Relaxed structures from a DFT study of self-trapped holes (a peroxide at charge +2) in amorphous In-Ga oxide (In:Ga = 1:5)

They can include metastable forms and reference structures, such as a clean host or a free molecule. Learned potentials proposed many of the starting structures, and made any amorphous part.

A periodic cell (Ga60In12O108, charge +2), relaxed in r2SCAN:
180
Lattice="13.0556 0 0 0 13.0556 0 0 0 13.0556" pbc="T T T"
In 7.87 7.779 0.078
O 11.572 5.074 0.296
Ga 11.293 7.029 0.348
O 11.287 9.099 0.315
O 9.374 11.775 0.265
O 9.482 6.494 0.505
Ga 0.328 4.687 0.595
Ga 4.487 9.251 0.745
O 0.134 2.805 0.805
In 1.968 7.611 0.785
O 4.641 0.684 0.852
O 5.875 3.418 0.97
O 2.106 5.461 0.988
Ga 4.226 2.447 1.083
Ga 5.562 5.208 1.238
O 3.897 10.944 1.154
O 9.078 3.764 1.332
O 8.488 9.301 1.332
O 6.629 12.082 1.256
O 7.03 6.258 1.569
O 12.506 11.16 1.617
Ga 1.448 11.018 1.747
O 10.2 0.705 1.752
Ga 8.664 5.48 1.858
Ga 4.921 12.275 1.927
O 3.763 8.145 2.013
O 1.095 9.167 2.026
Ga 12.209 9.265 1.994
O 11.647 7.422 2.194
In 8.505 12.22 2.187
O 0.053 0.622 2.345
O 3.089 3.044 2.348
Ga 11.578 12.625 2.574
Ga 0.11 2.486 2.663
O 0.509 4.422 2.727
Ga 2.639 4.836 2.681
O 4.496 5.535 2.703
In 9.384 2.344 2.859
Ga 7.98 9.225 3.06
O 10.235 11.418 3.176
O 1.994 11.858 3.249
Ga 4.638 7.253 3.313
O 8.129 0.81 3.546
O 11.422 2.771 3.536
O 9.341 5.889 3.516
O 7.548 10.891 3.604
O 1.524 6.792 3.656
Ga 10.597 7.252 3.658
O 6.268 8.372 3.67
O 4.76 11.962 3.699
O 7.66 3.73 3.813
O 12.196 9.406 3.918
Ga 0.921 0.157 4.046
O 9.491 8.713 3.978
O 1.338 1.974 4.134
Ga 0.295 5.579 4.174
O 4.808 2.073 4.312
Ga 3.082 2.634 4.435
In 1.069 8.647 4.409
Ga 10.597 10.166 4.487
O 12.215 12.722 4.5
O 2.791 4.515 4.555
Ga 6.104 11.166 4.709
Ga 3.223 11.51 4.721
Ga 6.166 3.119 4.802
O 11.789 6.462 4.825
Ga 8.598 4.886 4.9
O 5.912 9.204 4.853
O 2.799 9.68 4.943
O 4.088 7.219 5.058
Ga 11.659 3.396 5.235
Ga 8.019 0.54 5.324
O 9.877 3.774 5.638
O 0.116 4.354 5.602
O 2.075 12.691 5.61
O 5.513 4.677 5.651
Ga 3.812 5.511 5.81
Ga 4.248 8.925 5.828
O 7.016 12.211 5.948
O 9.686 0.666 6.124
O 7.395 2.175 6.053
O 10.614 10.989 6.125
O 4.643 11.16 6.099
Ga 11.272 12.725 6.064
O 7.991 5.825 6.313
O 0.381 8.206 6.427
O 2.716 2.645 6.508
Ga 11.818 7.339 6.509
O 10.301 8.398 6.482
O 11.587 2.294 6.714
Ga 9.684 2.394 6.892
Ga 1.403 3.906 6.874
O 2.338 5.458 7.055
Ga 6.375 5.398 7.212
O 5.088 1.139 7.282
Ga 1.38 12.332 7.251
Ga 5.752 12.485 7.304
O 12.701 12.946 7.275
O 4.683 6.266 7.6
O 4.569 8.97 7.628
Ga 10.339 9.965 7.69
O 11.136 6.238 7.782
In 9.063 7.026 7.767
O 1.945 10.675 7.806
Ga 3.44 1.662 7.881
Ga 6.874 2.046 7.865
Ga 12.673 1.653 8.041
O 6.136 3.74 8.146
O 7.242 0.291 8.409
O 0.656 3.155 8.423
In 0.777 8.956 8.358
Ga 3.673 10.405 8.419
O 1.972 0.575 8.477
O 8.786 2.551 8.461
O 7.006 6.683 8.523
Ga 3.07 6.168 8.615
O 9.017 9.014 8.627
O 11.833 9.43 8.674
O 10.119 11.733 8.676
Ga 5.577 7.827 8.761
O 4.992 11.658 8.762
O 2.389 7.823 8.932
O 11.511 1.195 9.328
Ga 8.594 12.586 9.379
O 4.025 2.29 9.543
O 9.304 5.767 9.49
Ga 4.993 3.884 9.594
Ga 11.228 5.817 9.597
O 0.177 5.785 9.658
O 3.45 4.855 9.85
O 6.344 9.209 9.83
Ga 11.297 12.466 9.979
Ga 8.157 9.472 10.137
In 10.037 2.47 10.2
Ga 0.234 3.892 10.19
O 11.415 4.025 10.171
O 4.519 7.378 10.248
O 3.426 10.124 10.233
Ga 1.302 0.451 10.289
Ga 5.872 10.975 10.25
O 7.713 11.292 10.307
O 0.08 12.134 10.328
Ga 7.889 5.302 10.5
Ga 11.69 9.024 10.496
O 0.52 8.77 10.598
O 9.607 0.356 10.741
Ga 2.902 8.377 10.734
O 6.355 4.193 10.781
O 0.545 2.01 10.962
O 11.375 7.237 10.968
O 2.879 0.13 11.166
Ga 4.052 1.526 11.25
Ga 0.393 6.872 11.169
O 11.076 10.646 11.211
O 5.861 1.325 11.498
O 7.222 6.678 11.485
O 8.804 3.933 11.572
O 2.236 6.867 11.615
O 8.897 8.993 11.71
O 0.893 4.511 11.828
Ga 5.463 7.072 11.755
O 5.367 11.674 11.837
In 2.948 4.874 11.971
In 3.293 11.296 12.053
O 10.72 2.334 12.336
In 7.061 2.878 12.35
O 3.587 2.89 12.412
In 12.638 11.321 12.428
O 11.765 0.121 12.52
Ga 12.552 1.784 12.499
O 3.074 9.065 12.57
Ga 6.377 0.008 12.749
Ga 9.846 0.488 12.803
O 4.667 5.806 12.799
Ga 10.183 4.019 12.882
O 5.864 8.507 12.902
Ga 9.754 10.076 12.919
O 8.002 1.09 12.98
O 0.089 7.035 13.04
O 1.503 11.492 13.04

A periodic cell (Ga60In12O108, charge +2), relaxed in HSE06:
180
Lattice="13.0556 0 0 0 13.0556 0 0 0 13.0556" pbc="T T T"
In 7.874 7.767 0.084
O 11.58 5.069 0.304
O 9.385 11.764 0.277
Ga 11.295 7.016 0.409
O 11.23 9.046 0.384
O 9.484 6.483 0.533
Ga 0.334 4.677 0.589
Ga 4.482 9.233 0.734
O 0.133 2.803 0.813
In 1.951 7.619 0.76
O 4.632 0.685 0.852
O 5.87 3.418 0.95
O 2.086 5.478 0.993
Ga 4.224 2.447 1.071
O 3.942 10.94 1.111
Ga 5.552 5.205 1.227
O 8.452 9.286 1.341
O 6.643 12.126 1.259
O 9.107 3.759 1.367
O 7.029 6.231 1.553
O 12.491 11.152 1.597
O 10.195 0.7 1.748
Ga 1.407 11.01 1.743
Ga 8.656 5.468 1.875
Ga 4.928 12.274 1.912
O 3.748 8.149 2.007
O 1.081 9.159 2.008
Ga 12.207 9.248 2.003
O 11.677 7.388 2.24
In 8.511 12.215 2.193
O 0.044 0.618 2.347
O 3.107 3.055 2.342
Ga 11.574 12.621 2.567
Ga 0.116 2.482 2.668
O 0.52 4.419 2.738
Ga 2.635 4.834 2.676
O 4.485 5.553 2.683
In 9.405 2.331 2.866
Ga 7.978 9.225 3.069
O 10.237 11.423 3.181
O 1.984 11.843 3.233
Ga 4.618 7.261 3.306
O 11.428 2.77 3.54
O 9.32 5.895 3.532
O 8.17 0.806 3.559
O 7.544 10.893 3.602
O 1.513 6.801 3.701
Ga 10.587 7.24 3.674
O 6.251 8.392 3.68
O 4.751 11.945 3.678
O 7.661 3.726 3.829
O 12.208 9.42 3.918
Ga 0.921 0.147 4.036
O 9.503 8.72 3.97
O 1.357 1.958 4.112
Ga 0.286 5.581 4.177
O 4.807 2.083 4.329
Ga 3.085 2.639 4.43
In 1.058 8.645 4.434
O 2.806 4.517 4.549
Ga 10.605 10.171 4.484
O 12.214 12.725 4.496
Ga 6.097 11.172 4.7
Ga 3.217 11.499 4.706
Ga 6.166 3.124 4.812
O 11.779 6.453 4.843
O 5.903 9.205 4.83
Ga 8.598 4.876 4.913
O 2.787 9.675 4.948
O 4.096 7.226 5.057
Ga 11.659 3.399 5.235
Ga 8.028 0.543 5.333
O 9.878 3.76 5.639
O 0.119 4.347 5.599
O 2.062 12.666 5.596
O 5.516 4.681 5.661
Ga 3.819 5.518 5.807
Ga 4.249 8.934 5.823
O 7.003 12.224 5.937
O 9.69 0.66 6.14
O 7.392 2.169 6.058
O 10.626 10.986 6.125
O 4.642 11.164 6.078
Ga 11.278 12.723 6.061
O 8.004 5.811 6.327
O 0.364 8.207 6.439
O 2.704 2.635 6.508
Ga 11.804 7.339 6.517
O 10.291 8.397 6.493
O 11.59 2.292 6.702
Ga 9.696 2.388 6.9
Ga 1.407 3.907 6.872
O 2.357 5.444 7.06
Ga 6.378 5.41 7.215
Ga 1.383 12.335 7.245
O 5.088 1.141 7.304
Ga 5.745 12.489 7.294
O 12.708 12.958 7.271
O 4.686 6.274 7.598
O 4.555 8.982 7.622
Ga 10.35 9.96 7.69
O 11.12 6.247 7.789
In 9.055 7.031 7.777
O 1.942 10.682 7.814
Ga 3.439 1.671 7.885
Ga 6.88 2.048 7.866
Ga 12.675 1.665 8.027
O 6.147 3.745 8.151
O 7.249 0.292 8.405
O 0.656 3.156 8.42
In 0.787 8.959 8.351
Ga 3.665 10.406 8.432
O 1.979 0.57 8.477
O 8.8 2.539 8.467
O 7.002 6.734 8.481
Ga 3.086 6.17 8.611
O 9.043 9.014 8.648
O 11.853 9.454 8.666
O 4.994 11.65 8.747
O 10.128 11.733 8.682
Ga 5.573 7.851 8.755
O 2.388 7.817 8.928
O 11.505 1.22 9.306
Ga 8.603 12.591 9.37
O 4.017 2.304 9.546
O 9.288 5.757 9.488
Ga 5.008 3.883 9.599
Ga 11.219 5.819 9.592
O 0.172 5.77 9.667
O 6.348 9.232 9.816
O 3.485 4.876 9.858
Ga 11.298 12.506 9.949
Ga 8.158 9.475 10.139
In 10.043 2.476 10.206
Ga 0.223 3.894 10.189
O 11.407 4.027 10.166
O 4.527 7.403 10.25
O 3.403 10.129 10.238
Ga 5.889 10.997 10.233
Ga 1.302 0.458 10.283
O 7.725 11.298 10.294
O 0.056 12.161 10.332
Ga 7.912 5.288 10.538
Ga 11.705 9.025 10.477
O 0.529 8.763 10.573
O 9.632 0.353 10.729
Ga 2.893 8.374 10.729
O 6.379 4.177 10.777
O 11.378 7.246 10.917
O 0.531 2.005 10.957
O 2.868 0.134 11.174
Ga 0.376 6.881 11.157
Ga 4.037 1.534 11.251
O 11.1 10.601 11.266
O 5.841 1.336 11.507
O 7.224 6.668 11.492
O 8.807 3.928 11.603
O 2.221 6.864 11.608
O 8.867 9.003 11.723
O 0.901 4.488 11.831
Ga 5.465 7.064 11.751
O 5.372 11.69 11.814
In 2.94 4.88 11.962
In 3.303 11.297 12.053
O 10.724 2.338 12.331
In 7.054 2.87 12.344
O 3.574 2.898 12.41
In 12.649 11.36 12.414
O 11.767 0.136 12.54
Ga 12.551 1.794 12.5
O 3.071 9.052 12.564
Ga 6.376 0.014 12.738
Ga 9.846 0.475 12.804
O 4.665 5.79 12.78
O 8.007 1.087 12.929
Ga 10.189 4.01 12.907
O 5.862 8.476 12.913
Ga 9.763 10.065 12.916
O 0.072 7.05 13.021
O 1.508 11.464 13.035

A periodic cell (Ga60In12O108, charge +1, net moment 1 μB), relaxed in r2SCAN:
180
Lattice="13.0556 0 0 0 13.0556 0 0 0 13.0556" pbc="T T T"
O 7.955 1.04 0.004
In 7.864 7.762 0.047
O 11.599 5.088 0.273
Ga 11.319 7.056 0.306
O 11.343 9.171 0.292
O 9.331 11.761 0.273
O 9.514 6.507 0.464
Ga 0.342 4.672 0.591
In 1.991 7.622 0.739
Ga 4.49 9.276 0.723
O 0.122 2.796 0.792
O 4.621 0.64 0.97
O 5.857 3.368 0.958
O 2.106 5.465 0.968
Ga 4.203 2.417 1.092
Ga 5.556 5.164 1.173
O 9.126 3.741 1.331
O 8.529 9.262 1.321
O 3.8 10.916 1.262
O 7.064 6.159 1.411
O 6.564 12.02 1.367
O 12.57 11.171 1.64
Ga 1.632 10.996 1.734
O 10.19 0.689 1.756
Ga 8.7 5.466 1.802
O 3.772 8.099 1.932
O 1.149 9.17 2.015
Ga 12.266 9.297 2.002
Ga 4.855 12.221 2.066
O 11.665 7.454 2.155
In 8.499 12.188 2.211
O 0.054 0.63 2.324
O 3.071 3.052 2.34
O 4.518 5.524 2.644
Ga 11.591 12.61 2.555
Ga 0.104 2.491 2.655
O 0.489 4.431 2.704
Ga 2.667 4.864 2.659
In 9.373 2.319 2.87
Ga 7.956 9.125 3.05
O 10.263 11.383 3.133
Ga 4.766 7.262 3.217
O 6.394 8.158 3.3
O 2.04 11.868 3.277
O 11.416 2.762 3.526
O 9.346 5.883 3.466
O 8.121 0.777 3.571
Ga 10.615 7.241 3.615
O 7.642 10.824 3.633
O 1.509 6.799 3.661
O 7.644 3.714 3.782
O 9.519 8.688 3.947
O 12.229 9.41 3.928
O 4.773 11.856 3.859
Ga 0.904 0.153 4.019
O 1.322 1.982 4.116
Ga 0.288 5.58 4.162
O 4.786 2.063 4.31
Ga 3.059 2.639 4.41
In 1.107 8.659 4.431
O 2.783 4.519 4.522
Ga 10.597 10.146 4.465
O 12.177 12.762 4.478
Ga 6.209 11.054 4.721
Ga 6.152 3.114 4.784
Ga 8.579 4.895 4.849
O 11.776 6.459 4.818
O 4.097 7.182 4.941
Ga 3.195 11.538 4.88
O 2.827 9.686 5.044
Ga 11.641 3.396 5.221
O 5.921 9.319 5.208
Ga 7.967 0.523 5.353
O 9.851 3.766 5.579
O 0.101 4.348 5.585
O 5.51 4.671 5.619
O 1.942 12.728 5.602
Ga 3.803 5.513 5.766
Ga 4.273 8.791 5.827
O 7.394 2.193 6.048
O 6.9 12.225 5.968
Ga 11.238 12.735 6.043
O 9.648 0.67 6.127
O 10.587 10.999 6.098
O 8.003 5.82 6.278
O 0.371 8.207 6.429
O 2.687 2.662 6.503
Ga 11.801 7.357 6.501
O 10.285 8.419 6.477
O 4.273 11.511 6.511
O 11.54 2.335 6.729
Ga 9.635 2.417 6.861
Ga 1.372 3.915 6.877
O 2.313 5.461 7.024
Ga 6.358 5.469 7.154
O 5.109 1.285 7.331
Ga 1.314 12.373 7.263
O 12.635 12.98 7.28
Ga 5.675 12.592 7.358
O 4.644 6.3 7.489
O 4.502 9.021 7.636
In 9.036 7.061 7.747
Ga 10.326 9.993 7.68
O 11.108 6.264 7.785
O 1.855 10.74 7.849
Ga 3.417 1.711 7.892
Ga 6.88 2.123 7.872
Ga 12.616 1.675 8.052
O 6.165 3.837 8.153
Ga 3.703 10.625 8.242
In 0.782 9.004 8.347
O 7.267 0.357 8.388
O 0.611 3.176 8.428
O 6.971 6.82 8.386
O 1.948 0.62 8.473
O 8.784 2.615 8.452
Ga 3.085 6.183 8.56
O 9.023 9.046 8.642
O 11.823 9.454 8.649
Ga 5.584 7.959 8.735
O 10.093 11.758 8.677
O 2.326 7.781 8.928
O 5.039 11.788 8.901
O 11.496 1.187 9.365
Ga 8.571 12.614 9.388
O 9.258 5.776 9.476
O 4.015 2.333 9.56
Ga 5.012 3.912 9.59
Ga 11.192 5.843 9.603
O 0.135 5.794 9.672
O 3.48 4.896 9.824
O 6.362 9.252 9.867
Ga 11.29 12.436 10.009
O 3.414 10.159 10.109
In 10.026 2.465 10.199
Ga 0.198 3.907 10.204
O 11.377 4.047 10.201
O 4.535 7.404 10.191
Ga 8.178 9.523 10.155
Ga 1.278 0.466 10.282
Ga 5.867 10.999 10.318
O 0.085 12.141 10.334
O 7.712 11.334 10.359
Ga 7.91 5.257 10.548
Ga 11.665 9.058 10.47
O 0.494 8.803 10.581
Ga 2.931 8.412 10.652
O 9.562 0.387 10.763
O 6.379 4.132 10.796
O 0.522 2.018 10.969
O 11.346 7.273 10.962
Ga 0.41 6.924 11.134
O 2.864 0.15 11.152
Ga 4.035 1.54 11.244
O 11.077 10.694 11.17
O 7.214 6.691 11.421
O 5.818 1.262 11.567
O 8.809 3.909 11.602
O 2.26 6.907 11.593
Ga 5.457 7.095 11.714
O 8.918 9.002 11.714
O 0.909 4.511 11.821
In 2.946 4.885 11.941
In 3.237 11.274 11.946
O 5.329 11.595 11.949
O 10.716 2.309 12.341
In 7.065 2.814 12.364
O 3.564 2.883 12.426
O 11.741 0.087 12.524
Ga 12.539 1.746 12.505
O 3.112 9.113 12.501
In 12.62 11.276 12.478
O 4.683 5.786 12.729
Ga 9.815 0.466 12.812
Ga 10.227 4 12.882
O 5.866 8.513 12.877
Ga 6.29 13.025 12.869
O 0.104 7.078 12.997
Ga 9.722 10.047 13.001
O 1.509 11.493 13.022

A periodic cell (Ga60In12O108, charge +1, net moment 1 μB), relaxed in HSE06:
180
Lattice="13.0556 0 0 0 13.0556 0 0 0 13.0556" pbc="T T T"
In 7.862 7.747 0.05
O 11.604 5.09 0.276
O 11.302 9.135 0.339
O 9.337 11.752 0.291
Ga 11.324 7.057 0.361
O 9.519 6.511 0.491
Ga 0.344 4.662 0.585
In 1.979 7.627 0.714
Ga 4.48 9.268 0.71
O 0.112 2.795 0.801
O 5.856 3.371 0.936
O 4.621 0.643 0.972
O 2.086 5.478 0.972
Ga 4.207 2.418 1.078
Ga 5.552 5.165 1.161
O 8.499 9.24 1.334
O 3.81 10.911 1.25
O 9.158 3.749 1.365
O 7.066 6.142 1.403
O 6.567 12.046 1.368
O 12.564 11.168 1.618
Ga 1.641 10.982 1.719
O 10.182 0.689 1.752
Ga 8.698 5.465 1.818
O 3.761 8.096 1.917
O 1.147 9.166 1.982
Ga 12.278 9.294 2.002
Ga 4.854 12.218 2.056
O 11.69 7.44 2.194
In 8.497 12.199 2.216
O 0.042 0.631 2.328
O 3.088 3.055 2.331
Ga 11.589 12.608 2.543
Ga 2.666 4.853 2.648
O 4.509 5.535 2.622
Ga 0.105 2.49 2.664
O 0.499 4.428 2.715
In 9.393 2.314 2.876
Ga 7.957 9.132 3.069
O 10.261 11.393 3.131
Ga 4.744 7.266 3.21
O 6.383 8.166 3.318
O 2.033 11.854 3.264
O 11.42 2.762 3.538
O 9.328 5.9 3.483
O 8.152 0.782 3.581
Ga 10.611 7.239 3.632
O 7.635 10.834 3.626
O 1.495 6.814 3.705
O 7.65 3.713 3.799
O 4.764 11.854 3.848
O 9.535 8.703 3.946
O 12.248 9.431 3.923
Ga 0.904 0.14 4.007
O 1.341 1.964 4.096
Ga 0.285 5.58 4.167
O 4.789 2.073 4.324
Ga 3.064 2.64 4.404
O 2.796 4.517 4.512
In 1.093 8.656 4.464
Ga 10.614 10.162 4.455
O 12.177 12.757 4.474
Ga 6.2 11.062 4.712
Ga 6.157 3.119 4.792
O 11.77 6.455 4.831
Ga 8.579 4.895 4.863
O 4.101 7.179 4.938
Ga 3.191 11.526 4.872
O 2.82 9.677 5.047
Ga 11.636 3.4 5.23
O 5.907 9.319 5.152
Ga 7.975 0.522 5.358
O 9.848 3.762 5.586
O 0.103 4.339 5.583
O 5.514 4.67 5.624
O 1.931 12.703 5.59
Ga 3.808 5.511 5.761
Ga 4.281 8.791 5.816
O 6.893 12.232 5.956
Ga 11.245 12.731 6.039
O 9.654 0.664 6.134
O 7.397 2.185 6.055
O 10.599 10.993 6.098
O 8.008 5.813 6.294
O 0.352 8.206 6.442
O 2.679 2.652 6.504
Ga 11.786 7.352 6.511
O 10.27 8.41 6.494
O 4.274 11.509 6.501
O 11.531 2.339 6.731
Ga 9.633 2.411 6.865
Ga 1.372 3.907 6.877
O 2.327 5.44 7.027
Ga 6.358 5.473 7.157
Ga 1.319 12.379 7.258
Ga 5.672 12.59 7.349
O 12.643 12.995 7.271
O 5.111 1.28 7.353
O 4.644 6.295 7.482
O 4.507 9.021 7.622
Ga 10.332 9.985 7.68
O 11.093 6.263 7.79
In 9.029 7.062 7.762
O 1.857 10.743 7.842
Ga 3.419 1.715 7.894
Ga 6.884 2.118 7.874
Ga 12.602 1.681 8.048
O 6.172 3.834 8.155
Ga 3.705 10.619 8.232
In 0.795 9.01 8.338
O 7.274 0.354 8.387
O 0.606 3.169 8.425
O 6.963 6.847 8.361
O 1.961 0.613 8.474
O 8.794 2.599 8.461
Ga 3.096 6.181 8.553
O 11.843 9.477 8.635
Ga 5.586 7.979 8.738
O 9.044 9.043 8.666
O 10.096 11.753 8.687
O 2.328 7.773 8.915
O 5.048 11.769 8.885
O 11.49 1.187 9.36
Ga 8.578 12.616 9.386
O 9.247 5.775 9.483
O 4.008 2.348 9.56
Ga 5.024 3.914 9.592
Ga 11.187 5.845 9.6
O 0.131 5.779 9.683
O 3.51 4.916 9.832
O 6.372 9.266 9.864
Ga 11.29 12.439 10.005
O 3.395 10.162 10.097
In 10.035 2.463 10.205
Ga 0.188 3.907 10.206
O 11.37 4.046 10.191
O 4.539 7.428 10.193
Ga 8.186 9.529 10.165
Ga 1.279 0.476 10.278
Ga 5.88 11.009 10.31
O 0.078 12.164 10.341
Ga 11.686 9.07 10.449
O 7.719 11.338 10.352
Ga 7.922 5.25 10.572
Ga 2.919 8.412 10.64
O 0.511 8.801 10.553
O 9.577 0.382 10.761
O 6.397 4.117 10.789
O 11.355 7.291 10.909
O 0.507 2.017 10.967
Ga 0.392 6.936 11.122
O 2.857 0.158 11.154
Ga 4.023 1.551 11.242
O 11.114 10.684 11.186
O 7.208 6.679 11.432
O 5.8 1.27 11.574
O 8.808 3.909 11.63
O 2.245 6.91 11.59
Ga 5.453 7.094 11.712
O 8.895 9.016 11.737
O 0.917 4.49 11.824
In 2.939 4.895 11.932
In 3.235 11.272 11.923
O 5.322 11.604 11.933
O 10.716 2.318 12.338
In 7.058 2.807 12.354
O 3.558 2.892 12.422
O 11.737 0.103 12.538
Ga 12.532 1.757 12.506
O 3.111 9.113 12.486
In 12.627 11.314 12.478
O 4.679 5.777 12.714
Ga 9.809 0.455 12.812
Ga 10.229 3.999 12.901
O 5.861 8.494 12.887
Ga 6.278 13.031 12.866
O 7.951 1.037 13.026
O 0.089 7.098 12.979
Ga 9.705 10.028 13.04
O 1.517 11.476 13.01
